Relaxed crystal structures

ScMgSb (P4/nmm), relaxed in r2SCAN+rVV10:
{"group": "P4/nmm", "origin": 2, "cell": {"a": 4.128, "c": 8.059}, "sites": [["Mg", "2a", 0.75, 0.25, 0], ["Sc", "2c", 0.25, 0.25, 0.3401], ["Sb", "2c", 0.25, 0.25, 0.7025]]}

ScZnSb (P4/nmm), relaxed in r2SCAN+rVV10:
{"group": "P4/nmm", "origin": 2, "cell": {"a": 4.019, "c": 7.92}, "sites": [["Sc", "2c", 0.25, 0.25, 0.3204], ["Zn", "2a", 0.75, 0.25, 0], ["Sb", "2c", 0.25, 0.25, 0.6913]]}

ScZrSb (I4/mmm), relaxed in r2SCAN+rVV10:
{"group": "I4/mmm", "cell": {"a": 4.15, "c": 15.888}, "sites": [["Zr", "4c", 0, 0.5, 0], ["Sc", "4e", 0, 0, 0.3257], ["Sb", "4e", 0, 0, 0.1413]]}

ScGeSb (P4/nmm), relaxed in r2SCAN+rVV10:
{"group": "P4/nmm", "origin": 2, "cell": {"a": 3.787, "c": 8.867}, "sites": [["Ge", "2a", 0.75, 0.25, 0], ["Sc", "2c", 0.25, 0.25, 0.2453], ["Sb", "2c", 0.25, 0.25, 0.6024]]}

ScZrSbTe (Pmma), relaxed in r2SCAN+rVV10:
{"group": "Pmma", "cell": {"a": 6.846, "b": 4.127, "c": 7.149}, "sites": [["Sc", "2a", 0, 0, 0], ["Zr", "2d", 0, 0.5, 0.5], ["Sb", "2e", 0.25, 0, 0.3303], ["Te", "2f", 0.25, 0.5, 0.8364]]}

ScZrSb2 (Pmma), relaxed in r2SCAN+rVV10:
{"group": "Pmma", "cell": {"a": 6.78, "b": 4.153, "c": 7.236}, "sites": [["Sc", "2a", 0, 0, 0], ["Zr", "2d", 0, 0.5, 0.5], ["Sb", "2e", 0.25, 0, 0.3301], ["Sb", "2f", 0.25, 0.5, 0.8339]]}

Sc2SbTe (Pmma), relaxed in r2SCAN+rVV10:
{"group": "Pmma", "cell": {"a": 6.807, "b": 4.162, "c": 7.213}, "sites": [["Sc", "2a", 0, 0, 0], ["Sc", "2d", 0, 0.5, 0.5], ["Sb", "2e", 0.25, 0, 0.3323], ["Te", "2f", 0.25, 0.5, 0.8341]]}

Sc3Sb2Te (Cmcm), relaxed in r2SCAN:
{"group": "Cmcm", "cell": {"a": 12.552, "b": 7.232, "c": 6.859}, "sites": [["Sc", "4a", 0, 0, 0], ["Sc", "8e", 0.3269, 0, 0], ["Te", "4c", 0, 0.337, 0.25], ["Sb", "8g", 0.3352, 0.3316, 0.25]]}

LuScSbTe (Pmma), relaxed in r2SCAN:
{"group": "Pmma", "cell": {"a": 6.952, "b": 4.252, "c": 7.349}, "sites": [["Sc", "2a", 0, 0, 0], ["Lu", "2d", 0, 0.5, 0.5], ["Sb", "2e", 0.25, 0, 0.3251], ["Te", "2f", 0.25, 0.5, 0.8407]]}

Sc3Sb2Te (P63/mmc), relaxed in r2SCAN+rVV10:
{"group": "P6_3/mmc", "cell": {"a": 4.152, "c": 20.276}, "sites": [["Sc", "2a", 0, 0, 0], ["Sc", "4f", "1/3", "2/3", 0.66], ["Sb", "4f", "1/3", "2/3", 0.0824], ["Te", "2b", 0, 0, 0.25]]}
